Relaxed structures from a DFT study of CC(CF3)O adsorbed on Ir(111)

They can include metastable forms and reference structures, such as a clean host or a free molecule. Learned potentials proposed many of the starting structures, and made any amorphous part.

A slab (C3F3Ir96O), relaxed in rev-vdW-DF2 with the first 64 atoms held:
103
Lattice="10.9144 0 0 -5.4572 9.4522 0 0 0 30" pbc="T T F"
Ir 1.364 0.788 6
Ir 4.093 0.788 6
Ir 6.822 0.788 6
Ir 9.55 0.788 6
Ir 0 3.151 6
Ir 2.729 3.151 6
Ir 5.457 3.151 6
Ir 8.186 3.151 6
Ir -1.364 5.514 6
Ir 1.364 5.514 6
Ir 4.093 5.514 6
Ir 6.822 5.514 6
Ir -2.729 7.877 6
Ir 0 7.877 6
Ir 2.729 7.877 6
Ir 5.457 7.877 6
Ir 0 0 8.228
Ir 2.729 0 8.228
Ir 5.457 0 8.228
Ir 8.186 0 8.228
Ir -1.364 2.363 8.228
Ir 1.364 2.363 8.228
Ir 4.093 2.363 8.228
Ir 6.822 2.363 8.228
Ir -2.729 4.726 8.228
Ir 0 4.726 8.228
Ir 2.729 4.726 8.228
Ir 5.457 4.726 8.228
Ir -4.093 7.089 8.228
Ir -1.364 7.089 8.228
Ir 1.364 7.089 8.228
Ir 4.093 7.089 8.228
Ir 0 1.575 10.456
Ir 2.729 1.575 10.456
Ir 5.457 1.575 10.456
Ir 8.186 1.575 10.456
Ir -1.364 3.938 10.456
Ir 1.364 3.938 10.456
Ir 4.093 3.938 10.456
Ir 6.822 3.938 10.456
Ir -2.729 6.301 10.456
Ir 0 6.301 10.456
Ir 2.729 6.301 10.456
Ir 5.457 6.301 10.456
Ir -4.093 8.665 10.456
Ir -1.364 8.665 10.456
Ir 1.364 8.665 10.456
Ir 4.093 8.665 10.456
Ir 1.364 0.788 12.684
Ir 4.093 0.788 12.684
Ir 6.822 0.788 12.684
Ir 9.55 0.788 12.684
Ir 0 3.151 12.684
Ir 2.729 3.151 12.684
Ir 5.457 3.151 12.684
Ir 8.186 3.151 12.684
Ir -1.364 5.514 12.684
Ir 1.364 5.514 12.684
Ir 4.093 5.514 12.684
Ir 6.822 5.514 12.684
Ir -2.729 7.877 12.684
Ir 0 7.877 12.684
Ir 2.729 7.877 12.684
Ir 5.457 7.877 12.684
Ir 0.015 0.015 14.914
Ir 8.199 0.005 14.897
Ir -1.341 2.36 14.912
Ir 1.371 2.36 14.879
Ir 4.09 2.37 14.913
Ir 6.826 2.361 14.908
Ir 0.001 4.722 14.899
Ir 2.729 4.72 14.906
Ir 5.426 4.705 14.949
Ir 8.181 4.716 14.901
Ir -1.367 7.083 14.898
Ir 1.368 7.089 14.892
Ir 4.095 7.09 14.904
Ir 6.815 7.081 14.892
Ir -2.735 9.441 14.875
Ir 0.003 9.45 14.891
Ir 2.832 1.48 17.098
Ir 5.495 1.549 17.082
Ir 8.222 1.567 17.091
Ir 6.833 3.927 17.089
Ir -1.392 3.958 17.076
Ir 1.347 4.01 17.107
Ir -2.722 6.291 17.08
Ir 0.005 6.317 17.072
Ir 2.739 6.346 17.069
Ir 5.462 6.3 17.083
Ir -4.081 8.61 17.076
Ir -1.346 8.64 17.083
Ir 1.384 8.666 17.077
Ir 4.118 8.682 17.087
Ir 0.02 1.571 17.23
Ir 4.107 3.93 17.216
C 1.555 2.347 18.337
C 2.041 3.491 19.126
O 3.348 3.773 19.163
F -0.041 3.707 20.272
C 1.275 4.01 20.343
F 1.392 5.35 20.464
F 1.768 3.447 21.468

A slab (C3F3Ir96O), relaxed in rev-vdW-DF2 with the first 64 atoms held:
103
Lattice="10.9144 0 0 -5.4572 9.4522 0 0 0 30" pbc="T T F"
Ir 1.364 0.788 6
Ir 4.093 0.788 6
Ir 6.822 0.788 6
Ir 9.55 0.788 6
Ir 0 3.151 6
Ir 2.729 3.151 6
Ir 5.457 3.151 6
Ir 8.186 3.151 6
Ir -1.364 5.514 6
Ir 1.364 5.514 6
Ir 4.093 5.514 6
Ir 6.822 5.514 6
Ir -2.729 7.877 6
Ir 0 7.877 6
Ir 2.729 7.877 6
Ir 5.457 7.877 6
Ir 0 0 8.228
Ir 2.729 0 8.228
Ir 5.457 0 8.228
Ir 8.186 0 8.228
Ir -1.364 2.363 8.228
Ir 1.364 2.363 8.228
Ir 4.093 2.363 8.228
Ir 6.822 2.363 8.228
Ir -2.729 4.726 8.228
Ir 0 4.726 8.228
Ir 2.729 4.726 8.228
Ir 5.457 4.726 8.228
Ir -4.093 7.089 8.228
Ir -1.364 7.089 8.228
Ir 1.364 7.089 8.228
Ir 4.093 7.089 8.228
Ir 0 1.575 10.456
Ir 2.729 1.575 10.456
Ir 5.457 1.575 10.456
Ir 8.186 1.575 10.456
Ir -1.364 3.938 10.456
Ir 1.364 3.938 10.456
Ir 4.093 3.938 10.456
Ir 6.822 3.938 10.456
Ir -2.729 6.301 10.456
Ir 0 6.301 10.456
Ir 2.729 6.301 10.456
Ir 5.457 6.301 10.456
Ir -4.093 8.665 10.456
Ir -1.364 8.665 10.456
Ir 1.364 8.665 10.456
Ir 4.093 8.665 10.456
Ir 1.364 0.788 12.684
Ir 4.093 0.788 12.684
Ir 6.822 0.788 12.684
Ir 9.55 0.788 12.684
Ir 0 3.151 12.684
Ir 2.729 3.151 12.684
Ir 5.457 3.151 12.684
Ir 8.186 3.151 12.684
Ir -1.364 5.514 12.684
Ir 1.364 5.514 12.684
Ir 4.093 5.514 12.684
Ir 6.822 5.514 12.684
Ir -2.729 7.877 12.684
Ir 0 7.877 12.684
Ir 2.729 7.877 12.684
Ir 5.457 7.877 12.684
Ir -1.358 2.363 14.907
Ir 1.37 2.358 14.896
Ir 4.094 2.363 14.901
Ir 6.826 2.364 14.895
Ir -2.729 4.73 14.899
Ir 0.005 4.724 14.896
Ir 2.737 4.726 14.897
Ir 5.475 4.731 14.908
Ir -4.092 7.087 14.884
Ir -1.371 7.085 14.906
Ir 1.367 7.086 14.907
Ir 4.105 7.092 14.901
Ir -2.728 9.436 14.913
Ir -0.001 9.448 14.896
Ir 5.46 9.441 14.901
Ir 2.734 9.45 14.898
Ir 0.021 1.57 17.082
Ir 2.74 1.574 17.083
Ir 5.468 1.571 17.081
Ir 8.197 1.57 17.083
Ir -1.348 3.933 17.086
Ir 1.38 3.931 17.08
Ir 4.106 3.936 17.084
Ir 6.838 3.891 17.079
Ir 0.019 6.29 17.087
Ir 2.747 6.288 17.082
Ir -1.312 8.676 17.077
Ir 1.377 8.659 17.082
Ir 4.066 8.681 17.079
Ir -2.661 6.263 17.166
Ir 5.428 6.276 17.161
Ir -4.086 8.709 17.16
C -4.053 7.083 18.372
C 6.771 7.119 19.853
F -2.311 8.662 20.191
F -1.922 6.529 20.512
O 5.758 6.837 20.457
C -2.854 7.504 20.648
F -3.124 7.653 21.947

A slab (C3F3Ir96O), relaxed in rev-vdW-DF2 with the first 64 atoms held:
103
Lattice="10.9144 0 0 -5.4572 9.4522 0 0 0 30" pbc="T T F"
Ir 1.364 0.788 6
Ir 4.093 0.788 6
Ir 6.822 0.788 6
Ir 9.55 0.788 6
Ir 0 3.151 6
Ir 2.729 3.151 6
Ir 5.457 3.151 6
Ir 8.186 3.151 6
Ir -1.364 5.514 6
Ir 1.364 5.514 6
Ir 4.093 5.514 6
Ir 6.822 5.514 6
Ir -2.729 7.877 6
Ir 0 7.877 6
Ir 2.729 7.877 6
Ir 5.457 7.877 6
Ir 0 0 8.228
Ir 2.729 0 8.228
Ir 5.457 0 8.228
Ir 8.186 0 8.228
Ir -1.364 2.363 8.228
Ir 1.364 2.363 8.228
Ir 4.093 2.363 8.228
Ir 6.822 2.363 8.228
Ir -2.729 4.726 8.228
Ir 0 4.726 8.228
Ir 2.729 4.726 8.228
Ir 5.457 4.726 8.228
Ir -4.093 7.089 8.228
Ir -1.364 7.089 8.228
Ir 1.364 7.089 8.228
Ir 4.093 7.089 8.228
Ir 0 1.575 10.456
Ir 2.729 1.575 10.456
Ir 5.457 1.575 10.456
Ir 8.186 1.575 10.456
Ir -1.364 3.938 10.456
Ir 1.364 3.938 10.456
Ir 4.093 3.938 10.456
Ir 6.822 3.938 10.456
Ir -2.729 6.301 10.456
Ir 0 6.301 10.456
Ir 2.729 6.301 10.456
Ir 5.457 6.301 10.456
Ir -4.093 8.665 10.456
Ir -1.364 8.665 10.456
Ir 1.364 8.665 10.456
Ir 4.093 8.665 10.456
Ir 1.364 0.788 12.684
Ir 4.093 0.788 12.684
Ir 6.822 0.788 12.684
Ir 9.55 0.788 12.684
Ir 0 3.151 12.684
Ir 2.729 3.151 12.684
Ir 5.457 3.151 12.684
Ir 8.186 3.151 12.684
Ir -1.364 5.514 12.684
Ir 1.364 5.514 12.684
Ir 4.093 5.514 12.684
Ir 6.822 5.514 12.684
Ir -2.729 7.877 12.684
Ir 0 7.877 12.684
Ir 2.729 7.877 12.684
Ir 5.457 7.877 12.684
Ir 0.006 -0.001 14.907
Ir 5.459 -0.001 14.901
Ir 8.189 0.003 14.896
Ir -1.363 2.37 14.904
Ir 1.37 2.36 14.895
Ir 4.101 2.361 14.896
Ir 6.837 2.371 14.914
Ir -2.728 4.726 14.884
Ir -0.004 4.723 14.902
Ir 2.732 4.721 14.907
Ir 5.468 4.73 14.899
Ir -1.361 7.071 14.91
Ir 1.365 7.084 14.895
Ir 4.097 7.086 14.897
Ir 6.824 7.077 14.899
Ir -2.723 9.445 14.896
Ir 8.203 1.524 17.078
Ir 0.021 1.564 17.085
Ir 2.745 1.565 17.08
Ir 5.466 1.567 17.085
Ir 1.381 3.927 17.086
Ir 4.112 3.922 17.082
Ir 0.05 6.311 17.08
Ir 2.74 6.295 17.082
Ir 5.43 6.317 17.078
Ir -4.07 8.654 17.082
Ir -1.354 8.656 17.084
Ir 1.374 8.657 17.081
Ir 4.105 8.656 17.082
Ir -1.294 3.898 17.161
Ir 6.791 3.91 17.166
Ir -2.719 6.34 17.16
C -2.702 4.697 18.371
C -2.581 4.753 19.85
F 8.568 2.375 20.207
O -2.2 5.74 20.442
F 6.586 3.261 20.513
C 7.917 3.479 20.654
F 8.187 3.627 21.953

A slab (C3F3Ir96O), relaxed in rev-vdW-DF2 with the first 64 atoms held:
103
Lattice="10.9144 0 0 -5.4572 9.4522 0 0 0 30" pbc="T T F"
Ir 1.364 0.788 6
Ir 4.093 0.788 6
Ir 6.822 0.788 6
Ir 9.55 0.788 6
Ir 0 3.151 6
Ir 2.729 3.151 6
Ir 5.457 3.151 6
Ir 8.186 3.151 6
Ir -1.364 5.514 6
Ir 1.364 5.514 6
Ir 4.093 5.514 6
Ir 6.822 5.514 6
Ir -2.729 7.877 6
Ir 0 7.877 6
Ir 2.729 7.877 6
Ir 5.457 7.877 6
Ir 0 0 8.228
Ir 2.729 0 8.228
Ir 5.457 0 8.228
Ir 8.186 0 8.228
Ir -1.364 2.363 8.228
Ir 1.364 2.363 8.228
Ir 4.093 2.363 8.228
Ir 6.822 2.363 8.228
Ir -2.729 4.726 8.228
Ir 0 4.726 8.228
Ir 2.729 4.726 8.228
Ir 5.457 4.726 8.228
Ir -4.093 7.089 8.228
Ir -1.364 7.089 8.228
Ir 1.364 7.089 8.228
Ir 4.093 7.089 8.228
Ir 0 1.575 10.456
Ir 2.729 1.575 10.456
Ir 5.457 1.575 10.456
Ir 8.186 1.575 10.456
Ir -1.364 3.938 10.456
Ir 1.364 3.938 10.456
Ir 4.093 3.938 10.456
Ir 6.822 3.938 10.456
Ir -2.729 6.301 10.456
Ir 0 6.301 10.456
Ir 2.729 6.301 10.456
Ir 5.457 6.301 10.456
Ir -4.093 8.665 10.456
Ir -1.364 8.665 10.456
Ir 1.364 8.665 10.456
Ir 4.093 8.665 10.456
Ir 1.364 0.788 12.684
Ir 4.093 0.788 12.684
Ir 6.822 0.788 12.684
Ir 9.55 0.788 12.684
Ir 0 3.151 12.684
Ir 2.729 3.151 12.684
Ir 5.457 3.151 12.684
Ir 8.186 3.151 12.684
Ir -1.364 5.514 12.684
Ir 1.364 5.514 12.684
Ir 4.093 5.514 12.684
Ir 6.822 5.514 12.684
Ir -2.729 7.877 12.684
Ir 0 7.877 12.684
Ir 2.729 7.877 12.684
Ir 5.457 7.877 12.684
Ir 0.003 0.003 14.896
Ir 2.734 -0.001 14.907
Ir 8.187 -0.001 14.901
Ir -1.349 2.372 14.914
Ir 1.365 2.369 14.903
Ir 4.099 2.36 14.896
Ir 6.83 2.361 14.896
Ir -2.718 4.73 14.899
Ir 0.001 4.726 14.883
Ir 2.724 4.723 14.902
Ir 5.46 4.721 14.907
Ir -4.089 7.086 14.897
Ir -1.362 7.077 14.899
Ir 1.367 7.071 14.91
Ir 4.093 7.084 14.895
Ir 0.005 9.445 14.897
Ir 0.017 1.525 17.078
Ir 2.749 1.564 17.085
Ir 5.473 1.566 17.08
Ir 8.194 1.567 17.085
Ir 4.11 3.927 17.086
Ir 6.84 3.923 17.082
Ir -2.756 6.317 17.078
Ir 2.778 6.311 17.08
Ir 5.469 6.295 17.082
Ir -4.081 8.656 17.082
Ir -1.342 8.654 17.082
Ir 1.375 8.657 17.084
Ir 4.103 8.657 17.081
Ir -1.395 3.911 17.166
Ir 1.435 3.898 17.16
Ir 0.009 6.34 17.16
C 0.027 4.699 18.372
C 0.157 4.747 19.85
F 0.349 2.363 20.197
O 0.56 5.722 20.447
F -1.616 3.283 20.51
C -0.282 3.477 20.65
F -0.006 3.615 21.948

A slab (C3F3Ir96O), relaxed in rev-vdW-DF2 with the first 64 atoms held:
103
Lattice="10.9144 0 0 -5.4572 9.4522 0 0 0 30" pbc="T T F"
Ir 1.364 0.788 6
Ir 4.093 0.788 6
Ir 6.822 0.788 6
Ir 9.55 0.788 6
Ir 0 3.151 6
Ir 2.729 3.151 6
Ir 5.457 3.151 6
Ir 8.186 3.151 6
Ir -1.364 5.514 6
Ir 1.364 5.514 6
Ir 4.093 5.514 6
Ir 6.822 5.514 6
Ir -2.729 7.877 6
Ir 0 7.877 6
Ir 2.729 7.877 6
Ir 5.457 7.877 6
Ir 0 0 8.228
Ir 2.729 0 8.228
Ir 5.457 0 8.228
Ir 8.186 0 8.228
Ir -1.364 2.363 8.228
Ir 1.364 2.363 8.228
Ir 4.093 2.363 8.228
Ir 6.822 2.363 8.228
Ir -2.729 4.726 8.228
Ir 0 4.726 8.228
Ir 2.729 4.726 8.228
Ir 5.457 4.726 8.228
Ir -4.093 7.089 8.228
Ir -1.364 7.089 8.228
Ir 1.364 7.089 8.228
Ir 4.093 7.089 8.228
Ir 0 1.575 10.456
Ir 2.729 1.575 10.456
Ir 5.457 1.575 10.456
Ir 8.186 1.575 10.456
Ir -1.364 3.938 10.456
Ir 1.364 3.938 10.456
Ir 4.093 3.938 10.456
Ir 6.822 3.938 10.456
Ir -2.729 6.301 10.456
Ir 0 6.301 10.456
Ir 2.729 6.301 10.456
Ir 5.457 6.301 10.456
Ir -4.093 8.665 10.456
Ir -1.364 8.665 10.456
Ir 1.364 8.665 10.456
Ir 4.093 8.665 10.456
Ir 1.364 0.788 12.684
Ir 4.093 0.788 12.684
Ir 6.822 0.788 12.684
Ir 9.55 0.788 12.684
Ir 0 3.151 12.684
Ir 2.729 3.151 12.684
Ir 5.457 3.151 12.684
Ir 8.186 3.151 12.684
Ir -1.364 5.514 12.684
Ir 1.364 5.514 12.684
Ir 4.093 5.514 12.684
Ir 6.822 5.514 12.684
Ir -2.729 7.877 12.684
Ir 0 7.877 12.684
Ir 2.729 7.877 12.684
Ir 5.457 7.877 12.684
Ir 0.009 -0.001 14.897
Ir 2.746 0.005 14.908
Ir 5.457 0.005 14.901
Ir -1.361 2.359 14.907
Ir 1.376 2.367 14.899
Ir 4.093 2.361 14.884
Ir 6.815 2.358 14.905
Ir 0.005 4.725 14.897
Ir 2.731 4.715 14.9
Ir 5.457 4.709 14.914
Ir 8.184 4.721 14.897
Ir -4.092 7.088 14.901
Ir -1.359 7.091 14.895
Ir 1.371 7.09 14.908
Ir 4.098 7.083 14.896
Ir 2.734 9.449 14.896
Ir 0.021 1.562 17.082
Ir 8.206 1.563 17.086
Ir -1.351 3.933 17.082
Ir 6.874 3.949 17.075
Ir 1.338 3.955 17.078
Ir -2.716 6.297 17.081
Ir 0.011 6.295 17.082
Ir 2.751 6.295 17.083
Ir 5.469 6.3 17.084
Ir -1.348 8.618 17.078
Ir -4.08 8.662 17.084
Ir 1.382 8.657 17.086
Ir 4.11 8.656 17.08
Ir 2.701 1.55 17.16
Ir 5.527 1.535 17.165
Ir 4.1 3.982 17.165
C 4.14 2.361 18.374
C 4.065 2.269 19.849
F 6.108 3.607 20.042
O 3.175 1.665 20.413
C 5.149 2.951 20.741
F 5.758 2.016 21.495
F 4.556 3.843 21.557
